Relaxed point defects in Y3AlO6 (Cmc21)

Each is one defect in a periodic cell, named by the atoms that it adds and removes. Nearby atoms may have rearranged, and its site needn't be the most stable one. Unless it was free, the lattice is the bulk crystal's, which may come from another functional.

One O vacancy (Al8O47Y24, charge +2), relaxed in r2SCAN:
79
Lattice="-8.8177 0 5.3545 -8.8177 0 -5.3545 0 -11.0506 0" pbc="T T T"
Al -8.807 -3.309 -4.909
O -8.737 -4.956 -4.227
O -8.823 -7.886 -4.007
O -10.2 -2.652 -4.022
O -7.514 -2.419 -4.029
O -10.05 -10.879 -3.863
Y -11.514 -9.878 -2.452
Y -8.983 -1.299 -2.543
Y -5.995 -9.794 -2.357
Y -10.494 -4.427 -2.435
Y -7.093 -4.358 -2.441
Al -13.18 -2.171 -2.287
Al -8.812 -7.678 -2.248
Al -4.397 -2.138 -2.248
O -8.82 -6.034 -1.574
O -13.23 -0.539 -1.571
O -4.405 -0.478 -1.585
O -10.149 -8.45 -1.369
O -7.459 -8.428 -1.365
O -14.534 -2.913 -1.387
O -11.833 -2.906 -1.392
O -5.75 -2.883 -1.375
O -3.041 -2.865 -1.362
O -7.399 -0.167 -1.443
O -13.242 -8.726 -1.33
O -4.412 -8.691 -1.303
O -8.82 -3.201 -1.286
O -14.634 -5.706 -1.217
O -11.807 -5.74 -1.218
O -5.832 -5.693 -1.222
O -3.006 -5.686 -1.216
O -10.267 -0.181 -1.181
Y -8.824 -9.906 -0.017
Y -13.185 -4.428 -0.015
Y -4.411 -4.38 0.002
Y -14.818 -1.294 0.118
Y -15.949 -6.658 0.235
Y -10.528 -6.74 0.237
Y -7.113 -6.701 0.235
Y -1.709 -6.658 0.231
Y -6.109 -1.192 0.198
Y -2.693 -1.172 0.23
Y -11.504 -1.235 0.256
Al -13.311 -8.928 0.42
Al -4.378 -8.913 0.456
Al -8.795 -3.41 0.465
O -13.458 -10.574 1.114
O -4.332 -10.564 1.108
O -8.788 -5.048 1.135
O -14.657 -8.188 1.326
O -11.946 -8.205 1.292
O -5.745 -8.185 1.316
O -3.018 -8.165 1.299
O -8.83 -7.904 1.342
O -10.135 -2.636 1.336
O -7.45 -2.627 1.312
O -4.416 -2.345 1.318
O -13.205 -2.388 1.354
O -10.243 -10.894 1.461
O -7.397 -10.906 1.46
O -11.785 -5.377 1.465
O -5.814 -5.365 1.461
O -2.99 -5.358 1.462
O -14.618 -5.338 1.455
Y -4.413 -6.68 2.669
Y -13.22 -6.644 2.676
Y -8.82 -1.148 2.697
Y -11.526 -9.872 2.881
Y -6.126 -9.853 2.929
Y -10.511 -4.35 2.925
Y -7.115 -4.374 2.904
Al -8.825 -7.625 3.081
O -8.838 -5.998 3.8
O -10.191 -8.39 3.948
O -7.495 -8.388 3.966
O -8.79 -3.12 4.046
O -10.25 -0.129 4.132
O -7.421 -0.079 4.369
Y -8.963 -9.777 5.258

One O vacancy (Al8O47Y24), loosely relaxed in r2SCAN:
79
Lattice="-8.8177 0 5.3545 -8.8177 0 -5.3545 0 -11.0506 0" pbc="T T T"
Al -8.813 -3.368 -4.924
O -8.805 -5.013 -4.243
O -8.827 -7.87 -4.001
O -10.171 -2.636 -4.049
O -7.471 -2.604 -4.046
O -10.205 -10.883 -3.882
Y -8.85 -1.173 -2.66
Y -11.526 -9.884 -2.44
Y -6.116 -9.873 -2.442
Y -10.513 -4.36 -2.442
Y -7.115 -4.349 -2.449
Al -8.82 -7.674 -2.248
Al -13.227 -2.149 -2.247
Al -4.408 -2.142 -2.237
O -8.819 -6.027 -1.569
O -13.228 -0.502 -1.572
O -4.405 -0.493 -1.565
O -10.169 -8.421 -1.367
O -7.47 -8.421 -1.369
O -14.573 -2.909 -1.377
O -11.874 -2.895 -1.371
O -5.755 -2.895 -1.363
O -3.056 -2.89 -1.363
O -13.229 -8.695 -1.32
O -4.401 -8.685 -1.319
O -8.809 -3.181 -1.313
O -7.401 -0.16 -1.255
O -14.642 -5.702 -1.213
O -11.812 -5.696 -1.212
O -5.828 -5.696 -1.218
O -2.997 -5.69 -1.218
O -10.237 -0.167 -1.202
Y -8.821 -9.909 0.001
Y -0.014 -9.889 -0.001
Y -13.226 -4.384 -0.003
Y -4.41 -4.387 -0.001
Y -15.939 -6.694 0.238
Y -10.519 -6.699 0.234
Y -7.12 -6.698 0.235
Y -1.704 -6.695 0.231
Y -14.893 -1.185 0.249
Y -11.523 -1.179 0.24
Y -6.108 -1.17 0.229
Y -2.707 -1.167 0.237
Al -13.234 -8.911 0.433
Al -4.41 -8.907 0.434
Al -8.812 -3.381 0.439
O -13.229 -10.56 1.105
O -4.401 -10.554 1.108
O -8.81 -5.029 1.107
O -11.881 -8.161 1.304
O -5.759 -8.158 1.312
O -3.059 -8.158 1.311
O -14.576 -8.149 1.309
O -10.161 -2.631 1.315
O -7.461 -2.631 1.309
O -8.822 -7.886 1.355
O -13.214 -2.369 1.368
O -4.411 -2.355 1.353
O -10.226 -10.887 1.471
O -7.403 -10.889 1.473
O -14.638 -5.351 1.459
O -11.809 -5.358 1.46
O -5.82 -5.359 1.464
O -2.993 -5.355 1.464
Y -13.228 -6.667 2.675
Y -4.408 -6.668 2.678
Y -8.811 -1.145 2.69
Y -11.533 -9.877 2.912
Y -6.112 -9.877 2.923
Y -10.518 -4.353 2.909
Y -7.117 -4.359 2.912
Al -8.821 -7.668 3.108
O -8.824 -6.021 3.783
O -10.178 -8.407 3.982
O -7.471 -8.414 3.983
O -8.817 -3.165 4.032
O -10.23 -0.167 4.143
O -7.405 -0.161 4.208

One O vacancy (Al8O47Y24, charge -2), loosely relaxed in r2SCAN:
79
Lattice="-8.8177 0 5.3545 -8.8177 0 -5.3545 0 -11.0506 0" pbc="T T T"
Al -8.805 -3.376 -4.914
O -8.78 -5.002 -4.208
O -8.92 -7.854 -4.078
O -10.177 -2.639 -4.064
O -7.464 -2.621 -4.04
O -10.234 -10.868 -3.917
O -7.386 -10.881 -3.881
Y -8.837 -1.125 -2.696
Y -11.546 -9.841 -2.495
Y -10.505 -4.375 -2.472
Y -7.111 -4.369 -2.423
Y -6.166 -9.797 -2.328
Al -8.703 -7.811 -2.27
Al -13.233 -2.145 -2.24
Al -4.391 -2.141 -2.236
O -8.746 -6.108 -1.545
O -13.26 -0.523 -1.511
O -4.377 -0.496 -1.543
O -4.27 -8.591 -1.397
O -10.18 -8.391 -1.387
O -14.57 -2.91 -1.354
O -11.871 -2.9 -1.387
O -5.734 -2.9 -1.377
O -3.033 -2.887 -1.373
O -13.211 -8.706 -1.3
O -8.828 -3.208 -1.327
O -14.646 -5.702 -1.204
O -11.794 -5.686 -1.225
O -5.802 -5.709 -1.2
O -2.989 -5.666 -1.239
O -7.499 -0.306 -1.223
O -10.278 -0.162 -1.244
Y -17.621 -9.911 0.005
Y -8.754 -9.926 -0.016
Y -13.213 -4.387 -0.011
Y -4.408 -4.356 -0.006
Y -1.831 -6.827 0.209
Y -10.479 -6.717 0.185
Y -2.72 -1.153 0.245
Y -11.525 -1.145 0.221
Y -6.064 -0.999 0.221
Al -4.74 -8.994 0.337
Y -15.971 -6.682 0.257
Y -7.091 -6.723 0.263
Y -14.911 -1.154 0.273
Al -13.219 -8.907 0.447
Al -8.794 -3.361 0.431
O -13.193 -10.553 1.117
O -8.794 -5.011 1.112
O -4.386 -10.581 1.232
O -3.231 -8.195 1.221
O -14.572 -8.14 1.295
O -11.86 -8.143 1.282
O -8.806 -7.877 1.349
O -10.163 -2.628 1.297
O -7.46 -2.61 1.318
O -10.218 -10.875 1.445
O -11.784 -5.35 1.439
O -2.994 -5.371 1.446
O -13.21 -2.356 1.366
O -4.406 -2.359 1.364
O -7.435 -10.893 1.541
O -5.803 -8.084 1.544
O -14.632 -5.334 1.463
O -5.807 -5.324 1.459
Y -13.203 -6.668 2.658
Y -4.412 -6.685 2.668
Y -8.823 -1.148 2.676
Y -11.545 -9.88 2.904
Y -10.494 -4.366 2.901
Y -7.107 -4.344 2.904
Y -6.108 -9.886 2.962
Al -8.789 -7.676 3.105
O -8.794 -6.023 3.759
O -10.14 -8.442 3.946
O -7.47 -8.426 4.029
O -8.807 -3.18 4.042
O -10.232 -0.174 4.138
O -7.411 -0.197 4.173

One O vacancy (Al8O47Y24, charge -4), loosely relaxed in r2SCAN:
79
Lattice="-8.8177 0 5.3545 -8.8177 0 -5.3545 0 -11.0506 0" pbc="T T T"
Al -8.82 -3.384 -4.906
O -8.812 -5.021 -4.212
O -8.989 -7.94 -4.089
O -10.19 -2.647 -4.057
O -7.481 -2.621 -4.042
O -10.223 -10.893 -3.939
O -7.362 -10.853 -3.883
Y -13.238 -6.684 -2.668
Y -4.461 -6.665 -2.683
Y -8.81 -1.12 -2.691
Y -11.464 -9.757 -2.545
Y -7.159 -4.496 -2.408
Y -10.499 -4.395 -2.424
Y -6.334 -9.551 -2.317
Al -8.636 -7.694 -2.271
Al -13.261 -2.164 -2.24
Al -4.397 -2.15 -2.233
O -8.919 -5.978 -1.468
O -13.321 -0.547 -1.531
O -4.322 -0.51 -1.534
O -4.275 -8.593 -1.397
O -10.211 -8.298 -1.42
O -14.587 -2.946 -1.361
O -11.88 -2.887 -1.39
O -5.744 -2.871 -1.365
O -3.035 -2.901 -1.372
O -13.157 -8.742 -1.349
O -8.828 -3.167 -1.309
O -10.288 -0.132 -1.264
O -14.676 -5.739 -1.172
O -11.842 -5.68 -1.209
O -2.992 -5.676 -1.24
O -7.502 -0.3 -1.205
O -5.73 -5.602 -1.128
Y -8.759 -9.904 -0.036
Y -13.23 -4.391 -0.014
Y -4.388 -4.34 0.025
Y -7.027 -6.85 0.163
Y -1.8 -6.805 0.197
Y -10.462 -6.692 0.2
Y -2.722 -1.154 0.235
Y -11.521 -1.137 0.202
Y -6.071 -1.014 0.189
Al -4.728 -8.98 0.336
Y -14.904 -1.152 0.293
Al -13.125 -8.947 0.395
Y -15.967 -6.723 0.411
Al -8.793 -3.359 0.444
O -13.087 -10.605 1.021
O -4.383 -10.573 1.191
O -14.487 -8.195 1.172
O -3.227 -8.175 1.191
O -8.828 -4.98 1.174
O -11.816 -8.172 1.283
O -10.163 -2.614 1.303
O -7.452 -2.612 1.322
O -8.788 -7.864 1.356
O -11.797 -5.353 1.448
O -13.203 -2.351 1.367
O -4.41 -2.352 1.365
O -10.213 -10.891 1.453
O -7.418 -10.892 1.536
O -5.8 -5.353 1.48
O -2.983 -5.378 1.466
O -14.579 -5.248 1.464
O -5.782 -8.11 1.575
Y -8.813 -1.153 2.663
Y -11.579 -9.905 2.894
Y -10.501 -4.382 2.896
Y -7.134 -4.423 2.913
Y -6.085 -9.912 2.971
Al -8.779 -7.687 3.113
O -8.828 -6.038 3.773
O -10.144 -8.46 3.932
O -7.474 -8.461 4.03
O -8.818 -3.194 4.049
O -10.227 -0.191 4.13
O -7.409 -0.226 4.175
Y -8.807 -9.918 5.342

One O vacancy (Al8O47Y24, charge -3, atomic moments summing to 0.6 μB), loosely relaxed in r2SCAN:
79
Lattice="-8.8177 0 5.3545 -8.8177 0 -5.3545 0 -11.0506 0" pbc="T T T"
Al -8.825 -3.382 -4.915
O -8.82 -5.015 -4.223
O -8.99 -7.919 -4.098
O -10.192 -2.642 -4.064
O -7.479 -2.633 -4.047
O -10.231 -10.886 -3.933
O -7.377 -10.878 -3.885
Y -8.83 -1.135 -2.697
Y -11.491 -9.785 -2.532
Y -7.147 -4.457 -2.431
Y -10.504 -4.392 -2.448
Y -6.237 -9.701 -2.325
Al -8.638 -7.713 -2.297
Al -13.247 -2.153 -2.244
Al -4.408 -2.147 -2.239
O -8.88 -6.018 -1.496
O -13.292 -0.536 -1.518
O -4.377 -0.499 -1.547
O -4.282 -8.591 -1.405
O -10.144 -8.356 -1.41
O -14.578 -2.927 -1.359
O -11.875 -2.894 -1.394
O -5.749 -2.9 -1.378
O -3.043 -2.889 -1.378
O -13.173 -8.725 -1.331
O -8.827 -3.184 -1.323
O -10.286 -0.145 -1.26
O -14.67 -5.722 -1.182
O -11.826 -5.692 -1.222
O -5.775 -5.673 -1.159
O -3.002 -5.665 -1.246
O -7.508 -0.308 -1.22
Y -8.756 -9.906 -0.04
Y -13.22 -4.388 -0.019
Y -4.411 -4.347 0.002
Y -1.821 -6.808 0.198
Y -10.469 -6.705 0.183
Y -2.728 -1.153 0.237
Y -11.528 -1.14 0.206
Y -6.072 -1.005 0.202
Al -4.745 -8.987 0.332
Y -7.077 -6.75 0.251
Y -14.914 -1.163 0.276
Al -13.165 -8.931 0.414
Y -15.974 -6.708 0.367
Al -8.788 -3.361 0.433
O -13.147 -10.579 1.074
O -8.788 -5.001 1.135
O -4.383 -10.574 1.212
O -14.519 -8.175 1.23
O -3.238 -8.178 1.202
O -11.832 -8.162 1.276
O -10.164 -2.628 1.292
O -7.459 -2.606 1.323
O -10.215 -10.881 1.438
O -8.798 -7.87 1.354
O -11.779 -5.355 1.437
O -13.209 -2.351 1.361
O -4.414 -2.353 1.36
O -7.428 -10.886 1.533
O -3 -5.371 1.454
O -14.577 -5.275 1.459
O -5.811 -5.33 1.475
O -5.802 -8.091 1.552
Y -13.238 -6.663 2.655
Y -4.426 -6.682 2.677
Y -8.82 -1.147 2.663
Y -11.56 -9.891 2.893
Y -10.504 -4.37 2.897
Y -7.127 -4.38 2.923
Y -6.097 -9.898 2.967
Al -8.787 -7.68 3.112
O -8.822 -6.025 3.759
O -10.15 -8.449 3.933
O -7.476 -8.444 4.031
O -8.82 -3.182 4.041
O -10.238 -0.183 4.127
O -7.411 -0.213 4.168
Y -8.811 -9.917 5.347

One O vacancy (Al8O47Y24, charge -1, atomic moments summing to 0.6 μB), loosely relaxed in r2SCAN:
79
Lattice="-8.8177 0 5.3545 -8.8177 0 -5.3545 0 -11.0506 0" pbc="T T T"
Al -8.79 -3.365 -4.943
O -8.751 -5.012 -4.287
O -10.146 -2.643 -4.062
O -7.447 -2.612 -4.061
O -8.744 -7.969 -4.038
O -10.235 -10.891 -3.892
O -7.401 -10.893 -3.9
Y -13.212 -6.665 -2.669
Y -4.393 -6.67 -2.657
Y -8.817 -1.154 -2.69
Y -6.179 -9.811 -2.453
Y -10.496 -4.448 -2.483
Y -7.058 -4.316 -2.476
Y -11.51 -9.868 -2.434
Al -8.939 -7.479 -2.264
Al -13.216 -2.163 -2.249
Al -4.384 -2.134 -2.249
O -13.223 -0.51 -1.583
O -4.38 -0.493 -1.574
O -7.547 -8.386 -1.399
O -14.573 -2.901 -1.373
O -11.87 -2.908 -1.373
O -5.743 -2.868 -1.378
O -3.048 -2.902 -1.373
O -13.226 -8.702 -1.318
O -4.439 -8.7 -1.321
O -10.192 -8.448 -1.308
O -8.797 -3.223 -1.34
O -14.64 -5.705 -1.211
O -11.836 -5.693 -1.173
O -5.824 -5.69 -1.213
O -2.978 -5.715 -1.182
O -10.224 -0.195 -1.223
O -7.406 -0.167 -1.223
Y -8.826 -9.887 -0.026
Y -13.212 -4.387 -0.004
Y -4.42 -4.383 -0.009
Y -7.114 -6.722 0.231
Y -14.902 -1.155 0.227
Y -11.516 -1.193 0.223
Y -6.102 -1.16 0.226
Y -2.703 -1.185 0.236
Y -15.942 -6.706 0.256
Y -10.533 -6.728 0.259
Al -13.219 -8.914 0.435
Al -4.421 -8.925 0.429
Y -1.678 -6.706 0.372
Al -8.812 -3.406 0.418
O -13.229 -10.566 1.083
O -4.421 -10.573 1.087
O -8.822 -5.049 1.094
O -14.554 -8.152 1.31
O -11.88 -8.178 1.337
O -5.766 -8.181 1.312
O -3.083 -8.185 1.314
O -10.159 -2.649 1.296
O -7.465 -2.642 1.286
O -8.821 -7.902 1.379
O -13.217 -2.359 1.357
O -4.411 -2.355 1.35
O -10.24 -10.887 1.457
O -7.404 -10.88 1.455
O -14.608 -5.358 1.463
O -11.811 -5.359 1.491
O -5.835 -5.365 1.466
O -3.079 -5.297 1.456
Y -8.816 -1.15 2.66
Y -11.537 -9.898 2.922
Y -6.108 -9.882 2.908
Y -10.507 -4.388 2.938
Y -7.114 -4.373 2.91
Al -8.83 -7.68 3.128
O -8.807 -6.023 3.773
O -10.171 -8.442 4.001
O -7.464 -8.427 3.982
O -8.806 -3.156 4.017
O -10.229 -0.196 4.134
O -7.396 -0.182 4.129
Y -8.814 -9.907 5.351

One O vacancy (Al8O47Y24, charge +1, atomic moments summing to 0.5 μB), loosely relaxed in r2SCAN:
79
Lattice="-8.8177 0 5.3545 -8.8177 0 -5.3545 0 -11.0506 0" pbc="T T T"
Al -8.81 -3.344 -4.917
O -8.773 -4.991 -4.238
O -8.822 -7.883 -4.004
O -10.181 -2.64 -4.033
O -7.488 -2.522 -4.038
O -10.139 -10.885 -3.876
Y -8.901 -1.225 -2.609
Y -11.52 -9.882 -2.448
Y -6.059 -9.845 -2.414
Y -10.507 -4.386 -2.439
Y -7.105 -4.353 -2.445
Al -13.21 -2.156 -2.26
Al -8.815 -7.676 -2.249
Al -4.402 -2.146 -2.244
O -8.82 -6.03 -1.573
O -13.232 -0.516 -1.566
O -4.41 -0.492 -1.581
O -10.157 -8.438 -1.37
O -7.462 -8.427 -1.374
O -14.564 -2.894 -1.369
O -11.861 -2.902 -1.379
O -5.755 -2.89 -1.37
O -3.05 -2.882 -1.36
O -13.229 -8.708 -1.33
O -4.419 -8.701 -1.322
O -8.818 -3.176 -1.306
O -7.398 -0.166 -1.326
O -14.638 -5.698 -1.218
O -11.809 -5.718 -1.216
O -5.829 -5.695 -1.219
O -3.002 -5.693 -1.216
O -10.246 -0.18 -1.199
Y -8.819 -9.91 -0.005
Y -13.207 -4.402 -0.009
Y -4.412 -4.381 0.001
Y -15.94 -6.681 0.232
Y -10.52 -6.717 0.236
Y -7.114 -6.7 0.234
Y -1.704 -6.682 0.231
Y -14.856 -1.223 0.188
Y -11.513 -1.201 0.245
Y -6.106 -1.178 0.217
Y -2.703 -1.171 0.235
Al -13.255 -8.914 0.422
Al -4.398 -8.914 0.436
Al -8.806 -3.391 0.448
O -13.308 -10.563 1.106
O -4.371 -10.561 1.107
O -8.801 -5.036 1.115
O -14.607 -8.174 1.309
O -11.902 -8.178 1.301
O -5.753 -8.173 1.31
O -3.043 -8.166 1.3
O -10.151 -2.632 1.323
O -7.458 -2.627 1.311
O -4.414 -2.351 1.343
O -8.822 -7.894 1.35
O -13.212 -2.373 1.357
O -10.234 -10.889 1.465
O -7.398 -10.897 1.467
O -11.8 -5.366 1.463
O -5.819 -5.361 1.462
O -2.99 -5.357 1.461
O -14.631 -5.346 1.458
Y -13.227 -6.662 2.674
Y -4.411 -6.674 2.671
Y -8.815 -1.144 2.695
Y -11.533 -9.879 2.897
Y -6.115 -9.868 2.922
Y -10.515 -4.351 2.916
Y -7.117 -4.36 2.908
Al -8.821 -7.653 3.097
O -8.832 -6.013 3.789
O -10.173 -8.414 3.975
O -7.478 -8.406 3.975
O -8.807 -3.147 4.039
O -10.242 -0.15 4.141
O -7.417 -0.127 4.268
Y -8.893 -9.842 5.306

One O vacancy (Al8O47Y24, charge +2), relaxed in HSE06:
79
Lattice="-8.8177 0 5.3545 -8.8177 0 -5.3545 0 -11.0506 0" pbc="T T T"
Al -8.803 -3.304 -4.908
O -8.734 -4.946 -4.218
O -8.828 -7.878 -4.01
O -10.196 -2.645 -4.018
O -7.509 -2.409 -4.034
O -10.056 -10.876 -3.867
Y -8.976 -1.296 -2.554
Y -11.509 -9.878 -2.452
Y -10.492 -4.431 -2.436
Y -7.089 -4.357 -2.441
Y -5.992 -9.791 -2.347
Al -13.173 -2.175 -2.286
Al -8.812 -7.684 -2.247
Al -4.4 -2.135 -2.248
O -8.824 -6.044 -1.565
O -13.228 -0.551 -1.56
O -4.403 -0.482 -1.572
O -10.148 -8.461 -1.366
O -7.46 -8.432 -1.359
O -14.528 -2.917 -1.385
O -11.829 -2.92 -1.392
O -5.748 -2.89 -1.372
O -3.045 -2.866 -1.363
O -7.399 -0.173 -1.441
O -13.243 -8.738 -1.329
O -4.41 -8.698 -1.297
O -8.821 -3.201 -1.292
O -14.636 -5.708 -1.219
O -11.807 -5.742 -1.22
O -5.832 -5.695 -1.222
O -3.006 -5.683 -1.219
O -10.263 -0.192 -1.187
Y -8.825 -9.91 -0.024
Y -13.186 -4.436 -0.019
Y -4.41 -4.383 -0.002
Y -14.814 -1.292 0.105
Y -15.95 -6.66 0.237
Y -10.534 -6.747 0.233
Y -7.112 -6.7 0.235
Y -1.717 -6.661 0.228
Y -11.494 -1.246 0.25
Y -6.111 -1.198 0.197
Y -2.689 -1.174 0.226
Al -13.321 -8.927 0.426
Al -4.376 -8.912 0.466
Al -8.793 -3.408 0.463
O -13.477 -10.569 1.122
O -4.327 -10.56 1.12
O -8.786 -5.04 1.146
O -14.658 -8.177 1.337
O -11.951 -8.205 1.296
O -5.744 -8.178 1.321
O -3.017 -8.16 1.306
O -8.834 -7.895 1.338
O -10.132 -2.632 1.337
O -7.45 -2.624 1.312
O -13.202 -2.377 1.348
O -4.412 -2.338 1.316
O -10.248 -10.894 1.454
O -7.396 -10.902 1.457
O -11.783 -5.378 1.461
O -5.816 -5.362 1.46
O -2.988 -5.357 1.461
O -14.618 -5.335 1.454
Y -4.414 -6.674 2.664
Y -13.219 -6.634 2.671
Y -8.823 -1.145 2.687
Y -11.524 -9.872 2.878
Y -6.13 -9.847 2.931
Y -7.113 -4.371 2.904
Y -10.513 -4.347 2.923
Al -8.827 -7.623 3.081
O -8.842 -6.002 3.81
O -10.189 -8.397 3.947
O -7.501 -8.39 3.966
O -8.79 -3.121 4.044
O -10.253 -0.125 4.126
O -7.418 -0.075 4.363
Y -8.965 -9.781 5.249

One O vacancy (Al8O47Y24, charge +1, atomic moments summing to 0.5 μB), loosely relaxed in HSE06:
79
Lattice="-8.8177 0 5.3545 -8.8177 0 -5.3545 0 -11.0506 0" pbc="T T T"
Al -8.808 -3.34 -4.914
O -8.772 -4.982 -4.227
O -8.825 -7.873 -4.009
O -10.18 -2.636 -4.029
O -7.487 -2.511 -4.04
O -10.146 -10.883 -3.882
Y -8.902 -1.221 -2.614
Y -11.516 -9.878 -2.452
Y -6.055 -9.84 -2.4
Y -10.508 -4.389 -2.44
Y -7.104 -4.353 -2.446
Al -13.207 -2.161 -2.259
Al -8.812 -7.683 -2.247
Al -4.407 -2.143 -2.242
O -8.82 -6.04 -1.565
O -13.233 -0.526 -1.556
O -4.409 -0.496 -1.564
O -10.154 -8.446 -1.367
O -7.461 -8.433 -1.367
O -14.56 -2.901 -1.367
O -11.861 -2.913 -1.377
O -5.755 -2.898 -1.367
O -3.055 -2.886 -1.362
O -13.23 -8.718 -1.328
O -4.415 -8.706 -1.319
O -8.82 -3.18 -1.309
O -7.399 -0.172 -1.32
O -14.639 -5.702 -1.219
O -11.809 -5.722 -1.22
O -5.829 -5.697 -1.223
O -3.001 -5.694 -1.219
O -10.247 -0.185 -1.203
Y -8.818 -9.914 -0.013
Y -13.206 -4.41 -0.015
Y -4.411 -4.388 -0.005
Y -15.939 -6.681 0.234
Y -10.523 -6.719 0.232
Y -7.113 -6.699 0.233
Y -1.708 -6.68 0.229
Y -14.855 -1.227 0.176
Y -11.508 -1.207 0.243
Y -6.11 -1.185 0.217
Y -2.7 -1.175 0.233
Al -13.262 -8.914 0.43
Al -4.396 -8.91 0.443
Al -8.806 -3.389 0.449
O -13.313 -10.56 1.118
O -4.37 -10.554 1.118
O -8.801 -5.028 1.127
O -14.607 -8.164 1.319
O -11.906 -8.173 1.303
O -5.751 -8.166 1.314
O -3.042 -8.156 1.303
O -8.824 -7.886 1.346
O -10.148 -2.627 1.327
O -7.459 -2.624 1.313
O -4.413 -2.346 1.34
O -13.211 -2.367 1.355
O -10.234 -10.886 1.459
O -7.396 -10.891 1.463
O -11.798 -5.363 1.459
O -5.821 -5.358 1.459
O -2.989 -5.355 1.459
O -14.63 -5.343 1.457
Y -13.223 -6.651 2.668
Y -4.412 -6.667 2.665
Y -8.813 -1.139 2.684
Y -11.528 -9.878 2.893
Y -6.12 -9.863 2.921
Y -10.517 -4.35 2.916
Y -7.115 -4.36 2.907
Al -8.821 -7.651 3.096
O -8.832 -6.019 3.8
O -10.171 -8.419 3.974
O -7.482 -8.408 3.975
O -8.807 -3.15 4.037
O -10.245 -0.152 4.133
O -7.416 -0.127 4.256
Y -8.898 -9.844 5.292

One O vacancy (Al8O47Y24), loosely relaxed in HSE06:
79
Lattice="-8.8177 0 5.3545 -8.8177 0 -5.3545 0 -11.0506 0" pbc="T T T"
Al -8.813 -3.366 -4.922
O -8.803 -5.005 -4.229
O -8.827 -7.856 -4.006
O -10.167 -2.628 -4.044
O -7.472 -2.597 -4.045
O -10.211 -10.881 -3.887
Y -8.851 -1.162 -2.666
Y -11.523 -9.88 -2.443
Y -6.119 -9.873 -2.437
Y -10.517 -4.361 -2.446
Y -7.11 -4.35 -2.446
Al -8.819 -7.679 -2.247
Al -13.225 -2.152 -2.243
Al -4.41 -2.141 -2.238
O -8.82 -6.037 -1.557
O -13.228 -0.512 -1.555
O -4.404 -0.501 -1.549
O -10.165 -8.431 -1.365
O -7.472 -8.429 -1.364
O -14.569 -2.917 -1.372
O -11.876 -2.904 -1.367
O -5.754 -2.901 -1.363
O -3.06 -2.897 -1.365
O -13.231 -8.708 -1.321
O -4.4 -8.699 -1.323
O -8.811 -3.189 -1.315
O -7.401 -0.165 -1.255
O -14.643 -5.706 -1.218
O -11.809 -5.702 -1.219
O -5.826 -5.697 -1.221
O -2.998 -5.69 -1.219
O -10.239 -0.17 -1.208
Y -8.82 -9.916 -0.006
Y -0.018 -9.898 -0.009
Y -13.223 -4.4 -0.01
Y -4.41 -4.388 -0.006
Y -15.931 -6.696 0.235
Y -10.525 -6.702 0.231
Y -7.115 -6.696 0.23
Y -1.709 -6.693 0.227
Y -14.903 -1.179 0.244
Y -11.516 -1.177 0.241
Y -6.109 -1.173 0.226
Y -2.705 -1.17 0.232
Al -13.235 -8.91 0.437
Al -4.41 -8.906 0.435
Al -8.811 -3.381 0.441
O -13.226 -10.554 1.121
O -4.402 -10.546 1.123
O -8.812 -5.021 1.123
O -11.884 -8.155 1.307
O -5.756 -8.151 1.312
O -14.573 -8.143 1.317
O -3.061 -8.15 1.31
O -10.155 -2.623 1.317
O -7.466 -2.621 1.314
O -8.821 -7.873 1.352
O -13.216 -2.358 1.36
O -4.411 -2.344 1.352
O -10.224 -10.883 1.466
O -7.4 -10.887 1.47
O -11.807 -5.356 1.458
O -5.821 -5.356 1.458
O -2.993 -5.352 1.459
O -14.639 -5.347 1.458
Y -13.225 -6.66 2.67
Y -4.409 -6.662 2.671
Y -8.816 -1.135 2.688
Y -11.526 -9.877 2.908
Y -6.115 -9.874 2.924
Y -10.523 -4.351 2.908
Y -7.112 -4.361 2.907
Al -8.822 -7.666 3.109
O -8.822 -6.026 3.798
O -10.173 -8.415 3.984
O -7.477 -8.422 3.984
O -8.815 -3.175 4.029
O -10.234 -0.167 4.141
O -7.405 -0.162 4.2
